Relaxed crystal structures

RhTeBr (Pmmn), relaxed in r2SCAN+rVV10:
{"group": "Pmmn", "origin": 2, "cell": {"a": 3.798, "b": 5.239, "c": 7.601}, "sites": [["Rh", "2a", 0.25, 0.25, 0.152], ["Te", "2b", 0.25, 0.75, 0.0785], ["Br", "2b", 0.25, 0.75, 0.6205]]}

Bi2Pd5Te6Br2 (P-3m1), relaxed in r2SCAN+rVV10:
{"group": "P-3m1", "cell": {"a": 4.217, "c": 24.67}, "sites": [["Pd", "1a", 0, 0, 0], ["Pd", "2c", 0, 0, 0.1145], ["Pd", "2c", 0, 0, 0.2291], ["Te", "2d", "1/3", "2/3", 0.057], ["Te", "2d", "2/3", "1/3", 0.1691], ["Te", "2d", "1/3", "2/3", 0.2881], ["Bi", "2c", 0, 0, 0.3645], ["Br", "2d", "2/3", "1/3", 0.4407]]}

Pt4AlTe4Br3 (P-3m1), relaxed in r2SCAN+rVV10:
{"group": "P-3m1", "cell": {"a": 7.869, "c": 13.622}, "sites": [["Pt", "2d", "2/3", "1/3", 0.0571], ["Pt", "6i", 0.1693, 0.8307, 0.0551], ["Te", "2c", 0, 0, 0.1405], ["Te", "6i", 0.4998, 0.5002, 0.1492], ["Al", "2c", 0, 0, 0.3422], ["Br", "6i", 0.8365, 0.1635, 0.3749]]}

Ni6GaTe8Br3 (P-3m1), relaxed in r2SCAN+rVV10:
{"group": "P-3m1", "cell": {"a": 7.792, "c": 17.472}, "sites": [["Ni", "1a", 0, 0, 0], ["Ni", "3e", 0.5, 0, 0], ["Ni", "2c", 0, 0, 0.1566], ["Ni", "6i", 0.4983, 0.5017, 0.155], ["Te", "2d", "1/3", "2/3", 0.0781], ["Te", "6i", 0.8343, 0.1657, 0.0764], ["Te", "2d", "2/3", "1/3", 0.2242], ["Te", "6i", 0.1678, 0.8322, 0.2291], ["Ga", "2d", "2/3", "1/3", 0.3817], ["Br", "6i", 0.8335, 0.1665, 0.4082]]}

Pd12GaTe20Cl3 (P-3m1), relaxed in r2SCAN+rVV10:
{"group": "P-3m1", "cell": {"a": 8.104, "c": 33.316}, "sites": [["Pd", "1a", 0, 0, 0], ["Pd", "3e", 0.5, 0, 0], ["Pd", "2c", 0, 0, 0.083], ["Pd", "2c", 0, 0, 0.1661], ["Pd", "6i", 0.4999, 0.5001, 0.1656], ["Pd", "2c", 0, 0, 0.2498], ["Pd", "2c", 0, 0, 0.3354], ["Pd", "6i", 0.4949, 0.5051, 0.3305], ["Te", "2d", "2/3", "1/3", 0.043], ["Te", "6i", 0.171, 0.829, 0.0418], ["Te", "2d", "1/3", "2/3", 0.1236], ["Te", "6i", 0.8291, 0.1709, 0.1235], ["Te", "2d", "2/3", "1/3", 0.2078], ["Te", "6i", 0.1709, 0.8291, 0.2072], ["Te", "2d", "1/3", "2/3", 0.288], ["Te", "6i", 0.8326, 0.1674, 0.2909], ["Te", "2d", "2/3", "1/3", 0.3674], ["Te", "6i", 0.1707, 0.8293, 0.3735], ["Ga", "2d", "2/3", "1/3", 0.4484], ["Cl", "6i", 0.8174, 0.1826, 0.4606]]}

Cu2Pd8GaRh2Te20Cl3 (P-3m1), relaxed in r2SCAN+rVV10:
{"group": "P-3m1", "cell": {"a": 8.134, "c": 32.732}, "sites": [["Pd", "1a", 0, 0, 0], ["Pd", "3e", 0.5, 0, 0], ["Cu", "2c", 0, 0, 0.0813], ["Rh", "2c", 0, 0, 0.1637], ["Pd", "6i", 0.5002, 0.4998, 0.1638], ["Cu", "2c", 0, 0, 0.2463], ["Rh", "2c", 0, 0, 0.3281], ["Pd", "6i", 0.4967, 0.5033, 0.3281], ["Te", "2d", "2/3", "1/3", 0.0414], ["Te", "6i", 0.1703, 0.8297, 0.0425], ["Te", "2d", "1/3", "2/3", 0.1218], ["Te", "6i", 0.8331, 0.1669, 0.1227], ["Te", "2d", "2/3", "1/3", 0.2049], ["Te", "6i", 0.1667, 0.8333, 0.2046], ["Te", "2d", "1/3", "2/3", 0.2887], ["Te", "6i", 0.8337, 0.1663, 0.2872], ["Te", "2d", "2/3", "1/3", 0.3655], ["Te", "6i", 0.1636, 0.8364, 0.3695], ["Ga", "2d", "2/3", "1/3", 0.448], ["Cl", "6i", 0.8169, 0.1831, 0.46]]}

Pd5Te8 (P-3m1), relaxed in r2SCAN+rVV10:
{"group": "P-3m1", "cell": {"a": 8.13, "c": 5.511}, "sites": [["Pd", "1a", 0, 0, 0], ["Pd", "3e", 0.5, 0, 0], ["Pd", "1b", 0, 0, 0.5], ["Te", "2d", "2/3", "1/3", 0.2546], ["Te", "6i", 0.1706, 0.8294, 0.2512]]}

NiPt4Te8 (P3m1), relaxed in r2SCAN+rVV10:
{"group": "P3m1", "cell": {"a": 8.156, "c": 5.314}, "sites": [["Pt", "1a", 0, 0, 0], ["Pt", "3d", 0.5016, 0.4984, 0.0255], ["Te", "1c", "2/3", "1/3", 0.28], ["Te", "3d", 0.158, 0.842, 0.2896], ["Te", "1b", "1/3", "2/3", 0.777], ["Te", "3d", 0.8308, 0.1692, 0.7633], ["Ni", "1b", "1/3", "2/3", 0.3061]]}

Pd19Ga2Te30Br6 (P-1), relaxed in r2SCAN+rVV10:
{"group": "P-1", "cell": {"a": 7.039, "b": 7.049, "c": 34.163, "alpha": 89.98, "beta": 89.99, "gamma": 119.96}, "sites": [["Pd", "1a", 0, 0, 0], ["Pd", "2i", 0.3334, 0.6668, -0.0015], ["Pd", "2i", 0.3338, 0.6659, 0.0811], ["Pd", "2i", -0.0005, 0.0009, 0.1614], ["Pd", "2i", 0.3341, 0.6683, 0.164], ["Pd", "2i", 0.6676, 0.3349, 0.1622], ["Pd", "2i", -0.0025, 0.002, 0.244], ["Pd", "2i", -0.0033, 0.0022, 0.3269], ["Pd", "2i", 0.3344, 0.6655, 0.3253], ["Pd", "2i", 0.6717, 0.3396, 0.3261], ["Te", "2i", 0.3319, 0.006, 0.0408], ["Te", "2i", -0.006, 0.3253, 0.0409], ["Te", "2i", 0.6754, 0.668, 0.041], ["Te", "2i", 0.6731, 0.0079, 0.1217], ["Te", "2i", -0.0069, 0.6668, 0.1214], ["Te", "2i", 0.3343, 0.3283, 0.1217], ["Te", "2i", 0.3423, 0.0036, 0.2036], ["Te", "2i", -0.0011, 0.3413, 0.203], ["Te", "2i", 0.6614, 0.6599, 0.203], ["Te", "2i", 0.6662, 0.0034, 0.2862], ["Te", "2i", -0.0025, 0.6592, 0.2849], ["Te", "2i", 0.341, 0.3437, 0.2853], ["Te", "2i", 0.3357, 0.0016, 0.3631], ["Te", "2i", 0.0029, 0.3386, 0.3654], ["Te", "2i", 0.6647, 0.6666, 0.3654], ["Ga", "2i", 0.3345, 0.0005, 0.4428], ["Br", "2i", 0.6605, 0.0015, 0.4539], ["Br", "2i", 0.3347, 0.3235, 0.4541], ["Br", "2i", 0.0117, 0.6762, 0.4536]]}

PdPt4Te8 (P-3m1), relaxed in r2SCAN+rVV10:
{"group": "P-3m1", "cell": {"a": 8.119, "c": 5.673}, "sites": [["Pt", "1a", 0, 0, 0], ["Pt", "3e", 0.5, 0, 0], ["Pd", "1b", 0, 0, 0.5], ["Te", "2d", "2/3", "1/3", 0.2405], ["Te", "6i", 0.1691, 0.8309, 0.2421]]}

Ni12GaTe20Br3 (P-3m1), relaxed in r2SCAN+rVV10:
{"group": "P-3m1", "cell": {"a": 7.735, "c": 33.353}, "sites": [["Ni", "1a", 0, 0, 0], ["Ni", "3e", 0.5, 0, 0], ["Ni", "2c", 0, 0, 0.0799], ["Ni", "2c", 0, 0, 0.1599], ["Ni", "6i", 0.4999, 0.5001, 0.1593], ["Ni", "2c", 0, 0, 0.2402], ["Ni", "2c", 0, 0, 0.321], ["Ni", "6i", 0.4963, 0.5037, 0.3189], ["Te", "2d", "2/3", "1/3", 0.0392], ["Te", "6i", 0.1683, 0.8317, 0.0393], ["Te", "2d", "1/3", "2/3", 0.1205], ["Te", "6i", 0.8316, 0.1684, 0.12], ["Te", "2d", "2/3", "1/3", 0.1984], ["Te", "6i", 0.1688, 0.8312, 0.1986], ["Te", "2d", "1/3", "2/3", 0.2809], ["Te", "6i", 0.8333, 0.1667, 0.2802], ["Te", "2d", "2/3", "1/3", 0.3556], ["Te", "6i", 0.1681, 0.8319, 0.3586], ["Ga", "2d", "2/3", "1/3", 0.4368], ["Br", "6i", 0.8348, 0.1652, 0.4516]]}

Ni12GaTe20Cl3 (P-3m1), relaxed in r2SCAN+rVV10:
{"group": "P-3m1", "cell": {"a": 7.728, "c": 32.853}, "sites": [["Ni", "1a", 0, 0, 0], ["Ni", "3e", 0.5, 0, 0], ["Ni", "2c", 0, 0, 0.0813], ["Ni", "2c", 0, 0, 0.1625], ["Ni", "6i", 0.4999, 0.5001, 0.1619], ["Ni", "2c", 0, 0, 0.244], ["Ni", "2c", 0, 0, 0.326], ["Ni", "6i", 0.4962, 0.5038, 0.324], ["Te", "2d", "2/3", "1/3", 0.0399], ["Te", "6i", 0.1683, 0.8317, 0.0399], ["Te", "2d", "1/3", "2/3", 0.1223], ["Te", "6i", 0.8316, 0.1684, 0.1219], ["Te", "2d", "2/3", "1/3", 0.2017], ["Te", "6i", 0.1688, 0.8312, 0.2018], ["Te", "2d", "1/3", "2/3", 0.2852], ["Te", "6i", 0.8333, 0.1667, 0.2847], ["Te", "2d", "2/3", "1/3", 0.361], ["Te", "6i", 0.1679, 0.8321, 0.3645], ["Ga", "2d", "2/3", "1/3", 0.4439], ["Cl", "6i", 0.8245, 0.1755, 0.4564]]}

Ni12GaTe20Cl3 (P-3m1), relaxed in vdW-DF-cx:
{"group": "P-3m1", "cell": {"a": 7.729, "c": 32.735}, "sites": [["Ni", "1a", 0, 0, 0], ["Ni", "3e", 0.5, 0, 0], ["Ni", "2c", 0, 0, 0.0803], ["Ni", "2c", 0, 0, 0.1608], ["Ni", "6i", 0.5, 0.5, 0.1601], ["Ni", "2c", 0, 0, 0.2412], ["Ni", "2c", 0, 0, 0.3222], ["Ni", "6i", 0.4963, 0.5037, 0.3203], ["Te", "2d", "2/3", "1/3", 0.0406], ["Te", "6i", 0.1697, 0.8303, 0.04], ["Te", "2d", "1/3", "2/3", 0.1198], ["Te", "6i", 0.8303, 0.1697, 0.1202], ["Te", "2d", "2/3", "1/3", 0.2007], ["Te", "6i", 0.1702, 0.8298, 0.2001], ["Te", "2d", "1/3", "2/3", 0.2806], ["Te", "6i", 0.8319, 0.1681, 0.281], ["Te", "2d", "2/3", "1/3", 0.3574], ["Te", "6i", 0.1681, 0.8319, 0.3609], ["Ga", "2d", "2/3", "1/3", 0.4409], ["Cl", "6i", 0.8257, 0.1743, 0.4532]]}

Ni12GaTe20Cl3 (C2/m), relaxed in r2SCAN+rVV10:
{"group": "C2/m", "cell": {"a": 13.373, "b": 7.706, "c": 34.108, "beta": 105.05}, "sites": [["Ni", "4i", 0.2473, 0, -0.0004], ["Ni", "4g", 0, 0.2431, 0], ["Ni", "4i", 0.3037, 0, 0.081], ["Ni", "4i", 0.3605, 0, 0.1627], ["Ni", "4i", 0.854, 0, 0.1617], ["Ni", "8j", 0.1069, 0.2573, 0.162], ["Ni", "4i", 0.9096, 0, 0.2434], ["Ni", "4i", 0.9642, 0, 0.3252], ["Ni", "4i", 0.4605, 0, 0.3244], ["Ni", "8j", 0.2152, 0.245, 0.324], ["Te", "4i", 0.4446, 0, 0.0393], ["Te", "4i", 0.9427, 0, 0.0405], ["Te", "8j", 0.692, 0.2458, 0.0401], ["Te", "4i", 0.1631, 0, 0.1233], ["Te", "4i", 0.6638, 0, 0.1209], ["Te", "8j", 0.915, 0.2455, 0.1218], ["Te", "4i", 0.5509, 0, 0.2027], ["Te", "4i", 0.0515, 0, 0.2013], ["Te", "8j", 0.7987, 0.2542, 0.2021], ["Te", "4i", 0.272, 0, 0.2853], ["Te", "4i", 0.7704, 0, 0.2848], ["Te", "8j", 1.021, 0.2515, 0.2846], ["Te", "4i", 0.6549, 0, 0.3615], ["Te", "4i", 0.1574, 0, 0.3641], ["Te", "8j", 0.9064, 0.2509, 0.3643], ["Ga", "4i", 0.71, 0, 0.4446], ["Cl", "4i", 0.8761, 0, 0.4564], ["Cl", "8j", 0.636, 0.2361, 0.4562]]}

Ni12GaTe20Cl3 (C2/m), relaxed in r2SCAN+rVV10:
{"group": "C2/m", "cell": {"a": 13.381, "b": 7.724, "c": 32.923, "beta": 93.63}, "sites": [["Ni", "2a", 0, 0, 0], ["Ni", "2b", 0, 0.5, 0], ["Ni", "4e", 0.25, 0.25, 0], ["Ni", "4i", 0.0125, 0, 0.0813], ["Ni", "4i", 0.0252, 0, 0.1626], ["Ni", "4i", 0.0378, 0, 0.2441], ["Ni", "4i", 0.0506, 0, 0.3261], ["Ni", "4i", 0.5251, 0, 0.1621], ["Ni", "8j", 0.7751, 0.25, 0.1621], ["Ni", "4i", 0.5467, 0, 0.3242], ["Ni", "8j", 0.8021, 0.2557, 0.3242], ["Te", "4i", 0.6728, 0, 0.0399], ["Te", "4i", 0.1746, 0, 0.0399], ["Te", "8j", 0.9219, 0.2527, 0.04], ["Te", "4i", 0.3523, 0, 0.1226], ["Te", "4i", 0.8505, 0, 0.122], ["Te", "8j", 0.6031, 0.2473, 0.122], ["Te", "4i", 0.698, 0, 0.2019], ["Te", "4i", 0.2001, 0, 0.202], ["Te", "8j", 0.9468, 0.2533, 0.202], ["Te", "4i", 0.3777, 0, 0.2854], ["Te", "4i", 0.8773, 0, 0.2849], ["Te", "8j", 0.6276, 0.2497, 0.2848], ["Te", "4i", 0.7228, 0, 0.3614], ["Te", "4i", 0.2243, 0, 0.3647], ["Te", "8j", 0.9727, 0.2518, 0.3646], ["Ga", "4i", 0.7363, 0, 0.4445], ["Cl", "4i", 0.8966, 0, 0.456], ["Cl", "8j", 0.6568, 0.2354, 0.4565]]}

Ni12GaTe20Cl3 (C2/m), relaxed in r2SCAN+rVV10:
{"group": "C2/m", "cell": {"a": 13.363, "b": 7.707, "c": 33.409, "beta": 85.88}, "sites": [["Ni", "2a", 0, 0, 0], ["Ni", "2b", 0, 0.5, 0], ["Ni", "4e", 0.25, 0.25, 0], ["Ni", "4i", 0.9853, 0, 0.0804], ["Ni", "4i", 0.9707, 0, 0.1608], ["Ni", "4i", 0.9562, 0, 0.241], ["Ni", "4i", 0.9418, 0, 0.3206], ["Ni", "4i", 0.4706, 0, 0.1603], ["Ni", "8j", 0.721, 0.2504, 0.1603], ["Ni", "4i", 0.4395, 0, 0.3195], ["Ni", "8j", 0.6933, 0.254, 0.3198], ["Te", "4i", 0.6595, 0, 0.0394], ["Te", "4i", 0.1613, 0, 0.0394], ["Te", "8j", 0.9085, 0.2529, 0.0395], ["Te", "4i", 0.3115, 0, 0.1207], ["Te", "4i", 0.8097, 0, 0.1209], ["Te", "8j", 0.5623, 0.2475, 0.1208], ["Te", "4i", 0.6304, 0, 0.1997], ["Te", "4i", 0.1327, 0, 0.1997], ["Te", "8j", 0.8791, 0.2535, 0.1997], ["Te", "4i", 0.2826, 0, 0.2801], ["Te", "4i", 0.7805, 0, 0.2817], ["Te", "8j", 0.5334, 0.2469, 0.2812], ["Te", "4i", 0.6014, 0, 0.3587], ["Te", "4i", 0.1009, 0, 0.3594], ["Te", "8j", 0.8518, 0.25, 0.3594], ["Ga", "4i", 0.1039, 0, 0.4712], ["Cl", "4i", 0.9361, 0, 0.4596], ["Cl", "8j", 0.1693, 0.2441, 0.4565]]}
